Relaxed structures from a DFT study of interstitial H in a stack of monoclinic HfO2(010) between TiN(001) electrodes with 3.7 more O per nm²

They can include metastable forms and reference structures, such as a clean host or a free molecule. Learned potentials proposed many of the starting structures, and made any amorphous part.

A periodic cell (HHf56N60O120Ti60), relaxed in HSE06:
297
Lattice="10.59 0 0 3.6134 10.0883 0 -0.6001 1.0899 30.2853" pbc="T T T"
Ti 6.746 0.855 0.021
Ti 2.574 1.595 0.005
Ti 9.111 2.565 0.018
Ti 4.946 3.272 0.022
Ti 3.305 5.902 0.019
Ti 9.658 6.572 0.007
Ti 5.639 7.607 0.009
Ti 12.013 8.259 0.035
N 4.67 1.225 0.13
N 7.024 2.882 0.135
N 2.932 3.762 0.096
N 11.792 6.21 0.122
N 7.657 7.093 0.126
N 3.524 7.97 0.115
N 5.91 9.673 0.105
N 11.142 2.071 0.163
N 9.391 4.547 0.155
N 5.301 5.443 0.196
N 10.007 8.748 0.164
N 6.721 0.791 2.112
N 2.604 1.646 2.123
N 9.087 2.469 2.126
N 4.969 3.317 2.123
N 11.46 4.154 2.131
N 3.237 5.851 2.131
N 9.707 6.657 2.124
N 5.6 7.543 2.112
N 12.065 8.343 2.12
N 7.965 9.202 2.144
N 3.844 10.051 2.11
Ti 8.764 0.355 2.178
Ti 4.679 1.197 2.208
Ti 11.139 2.075 2.189
Ti 7.015 2.917 2.222
Ti 2.924 3.754 2.213
Ti 9.395 4.566 2.223
N 7.338 4.996 2.155
Ti 5.299 5.438 2.233
Ti 11.769 6.24 2.22
Ti 7.647 7.098 2.225
Ti 3.543 7.947 2.215
Ti 9.999 8.755 2.216
Ti 5.913 9.64 2.209
Ti 4.963 3.302 4.247
Ti 5.598 7.544 4.233
Ti 12.068 8.384 4.231
N 8.772 0.374 4.272
Ti 6.727 0.787 4.263
N 4.659 1.216 4.27
Ti 2.592 1.645 4.279
N 11.137 2.057 4.269
Ti 9.089 2.451 4.257
N 7.028 2.889 4.277
N 2.916 3.742 4.27
Ti 11.455 4.135 4.311
N 9.395 4.567 4.274
Ti 7.334 4.975 4.308
N 5.284 5.422 4.275
Ti 3.231 5.846 4.278
N 11.761 6.259 4.27
Ti 9.701 6.673 4.262
N 7.648 7.097 4.265
N 3.538 7.952 4.266
N 10.016 8.777 4.271
Ti 7.97 9.218 4.294
N 5.905 9.63 4.263
Ti 3.843 10.068 4.286
Ti 4.64 1.234 6.333
Ti 7.019 2.88 6.332
Ti 2.934 3.765 6.325
Ti 9.389 4.573 6.325
Ti 5.286 5.422 6.315
Ti 11.753 6.279 6.32
Ti 7.634 7.082 6.307
Ti 3.538 7.954 6.318
Ti 10.008 8.765 6.327
Ti 5.918 9.601 6.318
Ti 8.769 0.356 6.351
N 6.714 0.785 6.419
N 2.599 1.64 6.43
Ti 0.556 2.076 6.366
N 9.088 2.468 6.432
N 4.968 3.317 6.398
N 11.458 4.176 6.42
N 7.332 4.976 6.428
N 3.226 5.862 6.415
N 9.695 6.669 6.409
N 5.595 7.524 6.386
N 12.063 8.365 6.41
N 7.964 9.203 6.417
N 3.846 10.051 6.415
N 7.631 7.077 8.344
N 8.767 0.36 8.377
N 4.649 1.207 8.412
N 7.022 2.847 8.438
N 2.927 3.771 8.376
N 9.408 4.55 8.424
N 5.275 5.427 8.415
N 11.731 6.309 8.418
N 3.542 7.972 8.387
N 10.001 8.757 8.447
N 5.908 9.637 8.406
Ti 6.744 0.834 8.536
Ti 2.576 1.575 8.518
Ti 11.508 4.262 8.501
Ti 7.294 4.915 8.531
Ti 3.275 5.946 8.53
Ti 9.627 6.617 8.521
Ti 7.986 9.246 8.517
Ti 3.821 9.955 8.519
N 0.564 2.097 8.579
Ti 9.142 2.511 8.569
Ti 4.867 3.333 8.603
Ti 5.705 7.501 8.588
Ti 11.966 8.328 8.639
O 4.86 3.256 10.407
O 3.214 6.348 10.425
O 9.264 6.647 10.412
O 5.791 7.593 10.393
O 6.985 0.855 10.524
O 9.255 2.252 10.525
O 1.214 4.301 10.474
O 7.319 4.542 10.453
O 8.176 9.306 10.481
O 3.602 9.841 10.492
O 2.38 1.518 10.571
O 11.75 8.545 10.558
Hf 0.639 2.478 11.118
Hf 6.485 2.724 11.334
Hf 4.2 8.01 11.414
Hf 9.81 8.356 11.371
Hf 12.427 10.423 11.573
Hf 8.108 5.624 11.939
Hf 7.138 10.479 11.856
Hf 2.572 5.191 11.95
O 5.151 1.469 12.451
O 10.418 1.404 12.625
O 4.151 6.497 12.74
O 5.648 9.131 12.73
O 9.606 6.782 12.779
O 1.179 3.864 12.931
O 6.552 4.069 12.934
O 2.98 9.038 12.932
O 10.995 9.244 12.889
O 7.733 1.675 12.992
O 9.104 4.268 13.013
O 8.355 9.138 13.031
O 3.779 4.058 13.085
O 12.194 6.451 13.169
O 6.883 6.58 13.176
O 2.545 1.416 13.357
Hf 5.251 5.37 13.966
Hf 10.581 5.395 13.984
Hf 4.455 10.419 13.967
Hf 9.734 10.518 13.956
Hf 7.903 3.213 14.418
Hf 7.057 8.193 14.416
Hf 12.331 8.164 14.377
Hf 2.578 3.122 14.475
O 6.196 2.123 15.094
O 5.382 7.104 15.144
O 0.868 2.032 15.183
O 10.702 7.1 15.191
O 4.046 4.528 15.545
O 9.336 4.508 15.525
O 3.189 9.549 15.473
O 5.858 9.551 15.527
O 8.514 9.602 15.509
O 11.155 9.578 15.488
O 1.374 4.524 15.552
O 6.697 4.545 15.569
O 2.719 7.111 15.849
O 3.559 2.079 15.948
O 8.786 2.065 15.916
O 8.019 7.135 15.863
Hf 10.54 3.124 16.602
Hf 5.264 3.151 16.6
Hf 4.429 8.153 16.571
Hf 9.724 8.204 16.57
Hf 12.465 10.385 16.926
Hf 2.654 5.407 17.012
Hf 7.962 5.434 17.026
Hf 7.139 10.441 17.018
O 5.307 1.41 17.708
O 10.504 1.399 17.721
O 4.359 6.47 17.725
O 9.658 6.495 17.73
O 10.979 9.146 18.044
O 1.213 4.03 18.079
O 6.525 4.024 18.107
O 3.035 9.05 18.132
O 5.69 9.065 18.058
O 3.868 4.027 18.159
O 9.151 4.051 18.185
O 8.329 9.068 18.166
O 2.603 1.412 18.521
O 7.008 6.463 18.51
O 12.303 6.476 18.495
O 8.023 1.392 18.664
Hf 5.266 5.423 19.198
Hf 10.593 5.431 19.194
Hf 4.491 10.444 19.183
Hf 9.705 10.439 19.24
H 8.591 1.119 19.405
Hf 2.582 3.152 19.628
Hf 7.038 8.185 19.629
Hf 12.345 8.186 19.626
Hf 7.854 3.323 19.694
O 0.869 2.088 20.313
O 6.168 2.134 20.298
O 5.31 7.142 20.314
O 10.616 7.159 20.314
O 3.173 9.594 20.644
O 4.001 4.544 20.672
O 9.294 4.572 20.703
O 5.821 9.569 20.743
O 8.463 9.59 20.669
O 11.122 9.608 20.726
O 1.35 4.533 20.757
O 6.641 4.588 20.792
O 8.829 2.098 21.04
O 3.5 2.103 21.107
O 2.676 7.136 21.091
O 7.973 7.148 21.105
Hf 5.201 3.163 21.81
Hf 10.526 3.154 21.797
Hf 4.372 8.196 21.793
Hf 9.677 8.2 21.813
Hf 2.616 5.414 22.249
Hf 7.063 10.467 22.237
Hf 12.383 10.489 22.248
Hf 7.92 5.475 22.294
O 5.157 1.451 22.9
O -0.116 1.464 22.962
O 4.315 6.489 22.962
O 9.616 6.52 22.985
O 1.193 4.017 23.3
O 3.827 4.016 23.319
O 6.48 4.07 23.31
O 2.989 9.095 23.301
O 5.626 9.071 23.273
O 8.281 9.089 23.28
O 10.959 9.093 23.265
O 9.15 4.072 23.354
O 7.827 1.507 23.625
O 1.628 6.503 23.628
O 2.504 1.41 23.719
O 6.948 6.52 23.695
Hf 5.27 5.426 24.408
Hf 10.596 5.41 24.424
Hf 4.416 10.4 24.415
Hf 9.754 10.49 24.355
Hf 7.889 3.202 24.848
Hf 12.339 8.198 24.841
Hf 2.6 3.097 24.859
Hf 7.076 8.25 24.868
O 6.192 2.097 25.488
O 10.725 7.147 25.646
O 5.448 7.033 25.658
O 8.555 9.55 25.745
O 0.992 1.846 25.843
O 3.98 4.473 25.796
O 3.221 9.337 25.815
O 1.339 4.365 25.921
O 9.358 4.572 25.896
O 5.778 9.545 25.897
O 11.157 9.74 25.891
O 2.729 6.823 26.044
O 6.689 4.48 26.096
O 8.176 7.116 26.091
O 8.902 2.114 26.185
O 3.573 2.053 26.365
Hf 4.222 7.989 26.891
Hf 9.763 8.404 26.869
Hf 5.2 3.13 26.967
Hf 10.494 3.182 27.248
Hf 2.525 5.251 27.448
Hf 8.128 5.596 27.405
Hf 5.855 10.89 27.487
Hf 8.073 1.037 27.679
O 10.039 1.269 28.299
O 6.343 2.002 28.258
O 1.732 2.664 28.302
O 8.731 3.769 28.333
O 4.156 4.3 28.345
O 11.178 5.062 28.264
O 11.119 9.306 28.349
O 6.541 6.016 28.434
O 3.068 6.959 28.412
O 9.121 7.257 28.401
O 5.014 9.072 28.375
O 7.477 10.359 28.42
Ti 10.958 5.28 30.181
Ti 6.627 6.109 30.237
Ti 7.467 10.276 30.223
N 8.154 1.426 30.26
Ti 3.185 11.099 30.253
